Relaxed crystal structures

CaLa2Te4 (P2/m), relaxed in r2SCAN+rVV10:
{"group": "P2/m", "cell": {"a": 7.889, "b": 4.601, "c": 7.7, "beta": 108.8}, "sites": [["Ca", "1a", 0, 0, 0], ["La", "1f", 0, 0.5, 0.5], ["La", "1g", 0.5, 0, 0.5], ["Te", "2m", 0.247, 0, 0.7489], ["Te", "2n", 0.2538, 0.5, 0.2412]]}

CaIn2Se4 (Fddd), relaxed in r2SCAN+rVV10:
{"group": "Fddd", "origin": 2, "cell": {"a": 21.197, "b": 21.582, "c": 13.483}, "sites": [["Ca", "8a", 0.125, 0.125, 0.125], ["Ca", "8b", 0.125, 0.125, 0.625], ["Ca", "16e", 0.872, 0.125, 0.125], ["In", "32h", -0.0005, -0.0113, 0.1259], ["In", "32h", 0, 0.0542, 0.4103], ["Se", "32h", 0.0929, 0.0004, 0.0014], ["Se", "32h", 0.0939, -0.0006, 0.4986], ["Se", "32h", -0.0015, 0.0919, 0.2308], ["Se", "32h", -0.0016, 0.9078, 0.2638]]}

CaHo2Te2Se2 (P2/m), relaxed in r2SCAN+rVV10:
{"group": "P2/m", "cell": {"a": 7.15, "b": 4.255, "c": 7.273, "beta": 102.37}, "sites": [["Ca", "1a", 0, 0, 0], ["Ho", "1f", 0, 0.5, 0.5], ["Ho", "1g", 0.5, 0, 0.5], ["Te", "2n", 0.2835, 0.5, 0.2329], ["Se", "2m", 0.2149, 0, 0.7082]]}

CaHo2Te2Se2 (P2/m), relaxed in r2SCAN+rVV10:
{"group": "P2/m", "cell": {"a": 7.264, "b": 4.16, "c": 7.498, "beta": 111.55}, "sites": [["Ca", "1a", 0, 0, 0], ["Ho", "1f", 0, 0.5, 0.5], ["Ho", "1g", 0.5, 0, 0.5], ["Te", "2m", 0.2703, 0, 0.7613], ["Se", "2n", 0.2456, 0.5, 0.273]]}

CaAl2Se2S2 (Cccm), relaxed in r2SCAN+rVV10:
{"group": "Cccm", "cell": {"a": 6.08, "b": 10.241, "c": 10.471}, "sites": [["Ca", "4a", 0, 0, 0.25], ["Al", "8l", 0.0074, 0.2641, 0], ["Se", "8k", 0.25, 0.25, 0.3275], ["S", "8l", 0.2272, 0.0837, 0]]}

CaAl2Se2S2 (Fddd), no spin, relaxed in r2SCAN+rVV10:
{"group": "Fddd", "origin": 2, "cell": {"a": 20.762, "b": 20.298, "c": 12.29}, "sites": [["Ca", "8a", 0.125, 0.125, 0.125], ["Ca", "8b", 0.125, 0.125, 0.625], ["Ca", "16e", 0.8731, 0.125, 0.125], ["Al", "32h", -0.0005, 0.9888, 0.1287], ["Al", "32h", -0.0001, 0.0567, 0.4131], ["Se", "32h", 0.0864, -0.0004, 0.0012], ["Se", "32h", 0.0873, 0, 0.499], ["S", "32h", 0.999, 0.08, 0.2352], ["S", "32h", 0.9989, 0.9056, 0.2476]]}
